Relaxed structures from a DFT study of interstitial Na at the prismatic stacking fault on (11-20) in GaN (P63mc)

They can include metastable forms and reference structures, such as a clean host or a free molecule. Learned potentials proposed many of the starting structures, and made any amorphous part.

A guest at one site (Ga120N120Na, charge +1), relaxed in r2SCAN:
241
Lattice="10.3685 0 0 0 11.0286 0 -2.5921 0 24.0629" pbc="T T T"
Ga 0.002 0.922 0.723
N 3.233 0.923 0.723
Ga 5.187 0.922 0.722
N 8.418 0.923 0.725
N 0.641 4.599 0.721
Ga 2.594 4.6 0.717
N 5.826 4.599 0.722
Ga 7.778 4.6 0.72
Ga 0.002 6.436 0.72
N 3.233 6.437 0.722
Ga 5.186 6.436 0.721
N 8.418 6.437 0.723
N 0.641 10.114 0.722
Ga 2.594 10.114 0.719
N 5.826 10.114 0.722
Ga 7.778 10.114 0.721
N 0.64 1.843 2.318
Ga 2.593 1.844 2.309
N 5.825 1.843 2.315
Ga 7.778 1.844 2.312
Ga 0.001 3.681 2.309
N 3.233 3.681 2.311
Ga 5.186 3.68 2.309
N 8.417 3.681 2.315
N 0.641 7.358 2.313
Ga 2.593 7.359 2.307
N 5.825 7.358 2.313
Ga 7.778 7.359 2.309
Ga 0.001 9.195 2.309
N 3.233 9.196 2.312
Ga 5.186 9.195 2.309
N 8.417 9.196 2.315
Ga -0.001 0.923 3.904
N 3.232 0.926 3.906
Ga 5.185 0.923 3.9
N 8.416 0.927 3.909
N 0.639 4.601 3.904
Ga 2.591 4.605 3.892
N 5.824 4.601 3.903
Ga 7.776 4.604 3.899
Ga -0.001 6.44 3.898
N 3.231 6.441 3.904
Ga 5.185 6.438 3.898
N 8.415 6.441 3.906
N 0.64 10.116 3.905
Ga 2.592 10.117 3.894
N 5.824 10.115 3.903
Ga 7.776 10.117 3.899
N 0.638 1.844 5.507
N 5.823 1.843 5.5
Ga 7.776 1.849 5.493
Ga 2.59 1.853 5.483
Ga -0.005 3.68 5.486
N 3.232 3.687 5.489
Ga 5.186 3.68 5.487
N 8.413 3.686 5.499
N 0.638 7.359 5.496
Ga 2.591 7.364 5.485
N 5.821 7.357 5.497
Ga 7.774 7.363 5.489
Ga -0.003 9.198 5.489
N 3.23 9.202 5.494
Ga 5.184 9.195 5.488
N 8.414 9.201 5.499
Ga -0.007 0.927 7.088
N 3.232 0.94 7.084
Ga 5.186 0.917 7.078
N 8.412 0.942 7.099
N 0.634 4.589 7.086
Ga 2.583 4.613 7.056
N 5.818 4.592 7.087
Ga 7.768 4.612 7.077
Ga -0.008 6.425 7.068
N 3.226 6.448 7.09
Ga 5.179 6.428 7.074
N 8.412 6.445 7.087
N 0.633 10.12 7.09
Ga 2.582 10.137 7.06
N 5.822 10.114 7.083
Ga 7.771 10.133 7.075
N 0.65 1.843 8.722
Ga 2.609 1.844 8.664
N 5.812 1.838 8.687
Ga 7.76 1.862 8.69
Ga -0.014 3.682 8.679
N 3.23 3.696 8.668
Ga 5.185 3.669 8.679
N 8.415 3.688 8.68
N 0.647 7.354 8.656
Ga 2.587 7.417 8.652
N 5.828 7.362 8.661
Ga 7.77 7.379 8.669
Ga -0.013 9.166 8.66
N 3.238 9.227 8.65
Ga 5.182 9.185 8.666
N 8.416 9.202 8.665
Ga 2.642 4.786 10.116
Ga -0.049 0.826 10.202
Ga 5.17 0.931 10.249
N 8.405 0.958 10.24
N 0.665 4.595 10.232
N 5.824 4.566 10.231
Ga 7.768 4.604 10.23
Ga -0.014 6.493 10.224
Ga 5.211 6.49 10.239
N 8.416 6.512 10.241
N 0.643 10.004 10.244
N 5.823 10.049 10.235
Ga 2.586 10.085 10.218
Ga 7.76 10.078 10.232
N 3.213 0.982 10.289
N 3.261 6.602 10.251
Na 1.646 2.759 11.163
N 3.213 4.537 12.036
N 0.665 0.923 12.093
Ga 7.768 0.915 12.096
N 5.824 0.952 12.095
Ga 5.17 4.588 12.077
N 8.405 4.561 12.086
Ga -0.049 4.693 12.123
N 0.643 6.543 12.082
Ga 2.586 6.462 12.107
N 5.823 6.499 12.091
Ga 7.76 6.47 12.094
N 3.261 9.945 12.074
N 8.416 10.035 12.084
Ga -0.014 10.055 12.101
Ga 5.211 10.057 12.087
Ga 2.642 0.732 12.21
Ga -0.014 1.837 13.647
N 8.415 1.831 13.646
Ga 5.185 1.85 13.647
N 0.65 3.676 13.603
N 5.812 3.681 13.639
Ga 7.76 3.656 13.636
N 3.23 1.823 13.658
Ga 2.609 3.675 13.661
N 3.238 7.32 13.675
N 8.416 7.346 13.661
Ga -0.013 7.381 13.666
Ga 5.182 7.363 13.66
Ga 2.587 9.13 13.673
N 0.647 9.194 13.67
N 5.828 9.185 13.665
Ga 7.77 9.169 13.656
N 0.634 0.93 15.24
N 5.818 0.926 15.239
Ga 7.768 0.907 15.249
Ga -0.007 4.592 15.237
N 3.232 4.579 15.242
Ga 5.186 4.601 15.248
N 8.411 4.577 15.227
N 0.633 6.427 15.236
N 5.822 6.433 15.243
N 3.226 10.099 15.236
N 8.412 10.103 15.239
Ga 2.583 0.906 15.27
Ga 2.582 6.41 15.265
Ga 7.771 6.415 15.251
Ga -0.008 10.122 15.258
Ga 5.179 10.12 15.251
Ga -0.005 1.839 16.84
N 3.232 1.832 16.836
Ga 5.186 1.838 16.839
N 8.413 1.833 16.827
N 0.638 3.675 16.818
Ga 2.59 3.666 16.843
N 5.823 3.676 16.826
Ga 7.776 3.67 16.833
Ga -0.003 7.35 16.837
N 3.23 7.346 16.832
N 8.414 7.346 16.827
Ga 5.184 7.352 16.838
N 0.638 9.188 16.829
Ga 2.591 9.184 16.84
N 5.821 9.191 16.829
Ga 7.774 9.185 16.836
N 0.639 0.917 18.421
Ga 2.592 0.914 18.434
N 5.824 0.918 18.423
Ga 7.776 0.915 18.427
N -1.953 4.592 18.417
Ga -0.001 4.595 18.422
N 3.232 4.592 18.42
Ga 5.185 4.595 18.426
N 0.64 6.432 18.42
Ga 2.592 6.43 18.431
N 5.824 6.433 18.423
Ga 7.776 6.43 18.427
N -1.953 10.106 18.42
Ga -0.001 10.108 18.428
N 3.231 10.106 18.422
Ga 5.185 10.109 18.428
N -1.952 1.837 20.011
Ga 0.001 1.838 20.016
N 3.233 1.838 20.014
Ga 5.186 1.839 20.017
N 0.64 3.676 20.007
Ga 2.593 3.675 20.017
N 5.825 3.676 20.011
Ga 7.778 3.675 20.014
N -1.952 7.352 20.011
Ga 0.001 7.352 20.016
N 3.233 7.352 20.013
Ga 5.186 7.353 20.017
N 0.641 9.189 20.012
Ga 2.593 9.189 20.018
N 5.825 9.19 20.013
Ga 7.777 9.189 20.017
N 0.641 0.92 21.604
Ga 2.594 0.919 21.608
N 5.826 0.92 21.605
Ga 7.778 0.919 21.606
N -1.951 4.596 21.601
Ga 0.002 4.596 21.602
N 3.234 4.596 21.602
Ga 5.187 4.597 21.605
N 0.641 6.433 21.603
Ga 2.594 6.433 21.607
N 5.826 6.434 21.604
Ga 7.778 6.433 21.605
N -1.951 10.111 21.603
Ga 0.002 10.111 21.605
N 3.234 10.111 21.603
Ga 5.186 10.111 21.606
N -1.951 1.841 23.195
Ga 0.002 1.841 23.194
N 3.234 1.841 23.195
Ga 5.187 1.841 23.196
N 0.642 3.678 23.192
Ga 2.594 3.678 23.194
N 5.826 3.678 23.195
Ga 7.779 3.678 23.193
N -1.951 7.355 23.194
Ga 0.002 7.355 23.193
N 3.234 7.355 23.194
Ga 5.187 7.355 23.195
N 0.642 9.192 23.194
Ga 2.594 9.192 23.195
N 5.826 9.193 23.195
Ga 7.779 9.192 23.195

A guest at one site (Ga120N120Na, charge +1), relaxed in r2SCAN:
241
Lattice="10.3685 0 0 0 11.0286 0 -2.5921 0 24.0629" pbc="T T T"
Ga 0.001 0.919 0.731
N 3.234 0.921 0.732
Ga 5.187 0.921 0.733
N 8.418 0.92 0.732
N 0.641 4.597 0.733
Ga 2.594 4.598 0.733
N 5.825 4.598 0.734
Ga 7.778 4.597 0.732
Ga 0.002 6.434 0.732
N 3.234 6.436 0.732
Ga 5.186 6.436 0.732
N 8.418 6.434 0.731
N 0.641 10.111 0.731
Ga 2.594 10.113 0.733
N 5.825 10.113 0.734
Ga 7.778 10.111 0.732
N 0.641 1.836 2.324
Ga 2.594 1.84 2.321
N 5.826 1.839 2.325
Ga 7.778 1.836 2.323
Ga 0.001 3.673 2.32
N 3.233 3.677 2.324
Ga 5.186 3.676 2.322
N 8.417 3.673 2.322
N 0.641 7.35 2.324
Ga 2.594 7.354 2.321
N 5.825 7.353 2.324
Ga 7.778 7.351 2.321
Ga 0.001 9.187 2.319
N 3.233 9.191 2.324
Ga 5.186 9.19 2.323
N 8.417 9.188 2.322
Ga 0 0.911 3.908
N 3.233 0.92 3.913
Ga 5.186 0.917 3.91
N 8.416 0.911 3.916
N 0.641 4.589 3.915
Ga 2.594 4.597 3.911
N 5.824 4.593 3.917
Ga 7.777 4.589 3.91
Ga 0 6.425 3.909
N 3.232 6.434 3.913
Ga 5.185 6.431 3.91
N 8.416 6.426 3.913
N 0.64 10.103 3.915
Ga 2.594 10.111 3.912
N 5.824 10.108 3.918
Ga 7.776 10.103 3.911
N 0.639 1.825 5.507
Ga 2.593 1.842 5.496
N 5.824 1.835 5.507
Ga 7.776 1.827 5.503
Ga -0.001 3.662 5.495
N 3.231 3.68 5.509
Ga 5.184 3.673 5.503
N 8.416 3.663 5.502
N 0.639 7.339 5.508
N 5.823 7.349 5.506
Ga 7.775 7.34 5.5
Ga 2.592 7.356 5.497
Ga -0.002 9.175 5.494
N 3.231 9.194 5.511
Ga 5.184 9.187 5.504
N 8.414 9.177 5.503
Ga -0.006 0.888 7.078
N 3.23 0.932 7.094
Ga 5.183 0.911 7.085
N 8.414 0.894 7.099
N 0.64 4.572 7.097
Ga 2.593 4.613 7.088
N 5.818 4.59 7.102
Ga 7.77 4.574 7.088
Ga -0.005 6.407 7.085
N 3.227 6.45 7.096
Ga 5.181 6.427 7.085
N 8.414 6.41 7.093
N 0.641 10.084 7.095
Ga 2.594 10.125 7.09
N 5.816 10.103 7.105
Ga 7.767 10.089 7.089
N 0.621 1.79 8.687
N 5.85 1.844 8.674
Ga 7.798 1.803 8.692
Ga 2.568 1.871 8.665
Ga -0.007 3.627 8.659
N 8.416 3.641 8.678
N 3.234 3.689 8.685
Ga 5.181 3.665 8.69
N 0.615 7.306 8.703
Ga 7.796 7.332 8.679
Ga 2.563 7.384 8.673
N 5.849 7.365 8.67
Ga -0.009 9.148 8.659
N 3.229 9.207 8.696
Ga 5.177 9.182 8.698
N 8.414 9.171 8.681
N 3.227 1.009 10.221
Ga 5.158 0.964 10.21
N 3.241 6.512 10.213
Ga 5.171 6.475 10.206
Ga 0.019 0.858 10.268
N 8.43 0.854 10.321
N 0.683 4.494 10.263
Ga 2.642 4.606 10.257
N 5.797 4.574 10.255
Ga 7.733 4.556 10.252
Ga -0.003 6.306 10.267
N 8.428 6.366 10.262
N 0.672 10.028 10.277
Ga 7.734 10.043 10.278
Ga 2.638 10.135 10.264
N 5.795 10.094 10.267
Ga 0.085 8.902 11.706
Ga 7.678 1.784 11.846
Ga 0.011 3.587 11.799
N 8.399 3.652 11.807
N 8.427 9.08 11.806
N 0.655 1.63 11.936
N 0.686 7.063 11.902
Ga 7.746 7.138 11.878
N 5.852 1.148 12.039
Ga 2.588 6.591 12.045
N 5.865 6.632 12.039
Ga 2.557 1.11 12.053
N 3.24 4.664 12.123
Ga 5.213 4.69 12.115
N 3.224 10.195 12.134
Ga 5.199 10.209 12.12
Na -0.938 10.956 12.735
Ga 5.166 1.935 13.644
Ga 5.161 7.424 13.633
N 0.591 9.218 13.63
Ga 2.548 9.249 13.65
N 8.444 1.791 13.711
N 3.224 1.919 13.665
Ga 7.807 3.689 13.684
N 0.628 3.795 13.663
Ga 2.579 3.757 13.659
N 5.856 3.761 13.664
N 8.421 7.221 13.716
Ga -0.018 7.305 13.738
N 3.223 7.42 13.655
Ga 7.757 9.064 13.703
N 5.835 9.257 13.659
Ga 0.035 1.977 13.827
N 5.795 0.968 15.23
N 5.793 6.485 15.236
N 8.42 10.098 15.196
N 0.659 0.92 15.272
Ga 7.738 0.907 15.254
Ga 2.616 0.95 15.254
Ga -0.006 4.646 15.265
N 3.23 4.633 15.263
Ga 5.174 4.645 15.266
N 8.418 4.583 15.26
Ga 7.734 6.393 15.279
N 0.666 6.451 15.283
Ga 2.615 6.47 15.256
Ga 0.014 10.105 15.261
N 3.216 10.138 15.252
Ga 5.165 10.158 15.258
N 8.409 1.822 16.838
N 3.228 1.866 16.844
Ga 5.178 1.869 16.847
N 0.631 3.687 16.833
Ga 2.587 3.702 16.848
N 5.822 3.704 16.836
N 3.23 7.384 16.847
Ga 5.179 7.386 16.848
N 8.408 7.351 16.838
N 0.636 9.204 16.843
Ga 2.592 9.216 16.85
N 5.823 9.225 16.828
Ga 7.774 9.189 16.836
Ga -0.007 1.85 16.872
Ga 7.771 3.66 16.855
Ga -0.008 7.37 16.866
N 0.64 0.929 18.439
Ga 2.594 0.937 18.439
N 5.82 0.939 18.427
Ga 7.771 0.921 18.442
N -1.955 4.598 18.427
Ga -0.002 4.605 18.439
N 3.229 4.614 18.435
Ga 5.181 4.615 18.438
N 0.638 6.443 18.435
Ga 7.773 6.438 18.441
Ga 2.592 6.451 18.438
N 5.821 6.453 18.426
N -1.954 10.112 18.417
Ga -0.002 10.123 18.443
N 3.231 10.129 18.435
Ga 5.184 10.13 18.437
N -1.953 1.844 20.022
Ga -0.001 1.848 20.035
N 3.231 1.852 20.025
Ga 5.184 1.852 20.028
N 0.639 3.685 20.021
Ga 2.592 3.689 20.029
N 5.823 3.689 20.019
Ga 7.776 3.682 20.028
N -1.953 7.358 20.023
Ga 0 7.361 20.033
N 3.231 7.366 20.024
Ga 5.184 7.366 20.027
N 0.639 9.199 20.021
Ga 2.593 9.203 20.029
N 5.824 9.203 20.017
Ga 7.776 9.195 20.022
N 0.641 0.925 21.615
Ga 2.594 0.927 21.618
N 5.824 0.927 21.611
Ga 7.777 0.924 21.617
N -1.952 4.601 21.613
Ga 0.001 4.603 21.618
N 3.232 4.605 21.616
Ga 5.185 4.604 21.617
N 0.641 6.439 21.615
Ga 2.594 6.442 21.618
N 5.824 6.442 21.611
Ga 7.777 6.438 21.618
N -1.952 10.115 21.608
Ga 0.001 10.117 21.618
N 3.233 10.119 21.615
Ga 5.186 10.118 21.616
N -1.951 1.842 23.205
Ga 0.002 1.843 23.208
N 3.233 1.844 23.206
Ga 5.186 1.843 23.207
N 0.641 3.68 23.204
Ga 2.594 3.681 23.207
N 5.825 3.681 23.202
Ga 7.778 3.679 23.205
N -1.951 7.356 23.205
Ga 0.002 7.357 23.208
N 3.233 7.359 23.206
Ga 5.186 7.358 23.206
N 0.641 9.195 23.204
Ga 2.594 9.196 23.207
N 5.825 9.195 23.202
Ga 7.778 9.193 23.203

A guest at one site (Ga120N120Na, charge +1), relaxed in r2SCAN:
241
Lattice="10.3685 0 0 0 11.0286 0 -2.5921 0 24.0629" pbc="T T T"
Ga -0.002 0.919 0.731
N 3.229 0.918 0.729
Ga 5.181 0.917 0.729
N 8.414 0.919 0.73
N 0.637 4.597 0.732
Ga 2.59 4.595 0.73
N 5.821 4.595 0.73
Ga 7.774 4.597 0.731
Ga -0.002 6.434 0.73
N 3.229 6.432 0.729
Ga 5.181 6.432 0.73
N 8.413 6.434 0.73
N 0.637 10.111 0.732
Ga 2.59 10.109 0.73
N 5.821 10.109 0.729
Ga 7.774 10.111 0.731
N 0.637 1.837 2.323
Ga 2.59 1.834 2.321
N 5.821 1.834 2.322
Ga 7.774 1.838 2.319
Ga -0.003 3.674 2.32
N 3.229 3.671 2.319
Ga 5.181 3.671 2.317
N 8.413 3.675 2.322
Ga 2.589 7.349 2.319
N 5.821 7.349 2.322
N 0.637 7.351 2.322
Ga 7.774 7.352 2.319
Ga -0.003 9.188 2.321
N 3.229 9.186 2.319
Ga 5.181 9.186 2.317
N 8.413 9.19 2.322
Ga -0.003 0.915 3.908
N 3.228 0.91 3.914
Ga 5.18 0.909 3.906
N 8.413 0.918 3.911
N 0.635 4.591 3.915
Ga 2.588 4.587 3.908
N 5.821 4.587 3.913
Ga 7.774 4.595 3.909
Ga -0.003 6.429 3.908
N 3.228 6.424 3.91
Ga 5.18 6.424 3.907
N 8.412 6.432 3.911
N 0.635 10.106 3.916
Ga 2.588 10.101 3.908
N 5.82 10.101 3.912
Ga 7.774 10.109 3.91
N 0.635 1.833 5.505
Ga 2.587 1.825 5.501
N 5.819 1.823 5.505
Ga 7.773 1.84 5.494
Ga -0.004 3.671 5.501
N 3.227 3.661 5.5
Ga 5.179 3.66 5.493
N 8.411 3.678 5.507
N 0.635 7.347 5.503
Ga 2.587 7.338 5.498
N 5.819 7.337 5.506
Ga 7.772 7.354 5.495
Ga -0.005 9.185 5.502
N 3.226 9.175 5.501
Ga 5.178 9.173 5.492
N 8.411 9.192 5.509
Ga -0.005 0.909 7.082
N 3.226 0.892 7.097
Ga 5.174 0.886 7.076
N 8.41 0.93 7.092
N 0.63 4.588 7.1
Ga 2.582 4.572 7.086
N 5.82 4.57 7.095
Ga 7.773 4.611 7.085
Ga -0.007 6.426 7.083
N 3.226 6.408 7.091
Ga 5.175 6.405 7.083
N 8.407 6.448 7.094
N 0.627 10.101 7.103
Ga 2.579 10.087 7.087
N 5.821 10.082 7.093
Ga 7.774 10.123 7.088
N 0.662 1.842 8.672
Ga 2.61 1.801 8.69
N 5.801 1.788 8.685
Ga 7.749 1.869 8.663
N 3.227 3.639 8.676
Ga 5.173 3.625 8.657
Ga -0.008 3.663 8.688
N 8.414 3.687 8.683
Ga 2.608 7.33 8.677
N 5.795 7.304 8.701
N 0.661 7.363 8.668
Ga 7.743 7.382 8.671
Ga 5.171 9.146 8.657
Ga -0.011 9.18 8.696
N 3.226 9.169 8.679
N 8.409 9.205 8.694
Ga -0.03 0.962 10.208
N 8.407 1.007 10.219
Ga 2.545 4.553 10.25
Ga -0.018 6.473 10.204
N 8.421 6.51 10.211
N 3.242 0.852 10.318
Ga 5.199 0.856 10.265
N 5.863 4.492 10.261
N 0.609 4.572 10.253
Ga 7.822 4.604 10.255
Ga 5.177 6.304 10.265
N 3.24 6.364 10.26
Ga 2.546 10.041 10.276
N 5.852 10.026 10.275
N 0.607 10.092 10.265
Ga 7.819 10.133 10.262
Ga 5.265 8.9 11.704
Ga 2.489 1.782 11.844
N 3.21 3.65 11.805
Ga 5.191 3.585 11.797
N 3.239 9.078 11.804
N 5.835 1.628 11.934
Ga 2.558 7.136 11.876
N 5.866 7.061 11.9
N 0.664 1.146 12.037
N 0.676 6.63 12.036
Ga 7.769 6.589 12.043
Ga 7.738 1.108 12.051
Ga 0.025 4.688 12.113
N 8.421 4.662 12.121
Ga 0.011 10.207 12.118
N 8.404 10.193 12.132
Na 4.243 10.954 12.733
Ga -0.022 1.933 13.642
Ga -0.028 7.422 13.631
N 5.771 9.216 13.628
Ga 7.728 9.247 13.648
N 3.256 1.789 13.709
N 8.404 1.917 13.663
Ga 2.619 3.687 13.682
N 0.668 3.759 13.662
N 5.808 3.793 13.66
Ga 7.759 3.755 13.657
N 3.233 7.219 13.714
Ga 5.162 7.303 13.736
N 8.403 7.418 13.653
Ga 2.569 9.062 13.701
N 0.646 9.255 13.657
Ga 5.215 1.975 13.825
N 0.606 0.966 15.228
N 0.605 6.483 15.234
N 3.231 10.096 15.194
N 8.397 10.136 15.25
Ga 2.549 0.905 15.252
N 5.839 0.918 15.27
Ga 7.796 0.948 15.252
Ga -0.014 4.643 15.264
N 3.229 4.581 15.257
Ga 5.174 4.644 15.263
N 8.41 4.631 15.261
Ga 2.546 6.391 15.277
N 5.846 6.449 15.281
Ga 7.795 6.468 15.254
Ga 5.194 10.103 15.259
Ga -0.023 10.156 15.256
N 3.22 1.82 16.836
Ga -0.01 1.867 16.845
N 8.408 1.864 16.842
N 0.634 3.702 16.834
N 5.812 3.685 16.831
Ga 7.767 3.7 16.846
N 3.219 7.349 16.836
Ga -0.009 7.384 16.846
N 8.411 7.382 16.844
N 0.635 9.223 16.826
Ga 2.585 9.187 16.834
N 5.816 9.202 16.841
Ga 7.773 9.214 16.848
Ga 5.173 1.848 16.87
Ga 2.583 3.659 16.853
Ga 5.172 7.368 16.864
N 0.632 0.937 18.425
Ga 2.583 0.919 18.44
N 5.82 0.927 18.437
Ga 7.774 0.935 18.437
N -1.96 4.612 18.432
Ga -0.007 4.613 18.436
N 3.225 4.597 18.425
Ga 5.178 4.603 18.437
Ga 2.584 6.436 18.439
N 5.818 6.441 18.433
Ga 7.772 6.449 18.436
N 0.633 6.451 18.424
N -1.958 10.127 18.433
Ga -0.005 10.128 18.435
N 3.226 10.11 18.415
Ga 5.178 10.121 18.441
N 3.227 1.842 20.02
Ga 5.179 1.846 20.033
N -1.957 1.851 20.023
Ga -0.005 1.851 20.026
N 0.635 3.688 20.017
Ga 2.587 3.68 20.026
N 5.819 3.683 20.019
Ga 7.772 3.687 20.027
N -1.957 7.364 20.022
Ga -0.005 7.364 20.025
N 3.227 7.356 20.021
Ga 5.18 7.359 20.031
N 0.636 9.201 20.015
Ga 2.588 9.193 20.02
N 5.819 9.197 20.019
Ga 7.773 9.201 20.026
N 0.636 0.925 21.609
Ga 2.588 0.922 21.615
N 5.821 0.923 21.613
Ga 7.774 0.926 21.616
N -1.956 4.603 21.613
Ga -0.004 4.603 21.615
N 3.228 4.599 21.611
Ga 5.181 4.601 21.616
N 0.636 6.44 21.609
Ga 2.588 6.436 21.616
N 5.821 6.438 21.613
Ga 7.774 6.44 21.616
N -1.956 10.117 21.613
Ga -0.003 10.117 21.614
N 3.228 10.113 21.606
Ga 5.181 10.115 21.616
N -1.955 1.842 23.204
Ga -0.003 1.842 23.205
N 3.229 1.84 23.203
Ga 5.182 1.841 23.206
N 0.637 3.679 23.2
Ga 2.589 3.677 23.203
N 5.821 3.678 23.202
Ga 7.774 3.679 23.205
N -1.955 7.357 23.204
Ga -0.003 7.356 23.204
N 3.229 7.355 23.203
Ga 5.182 7.356 23.206
N 0.637 9.193 23.199
Ga 2.59 9.192 23.201
N 5.821 9.193 23.202
Ga 7.774 9.194 23.205
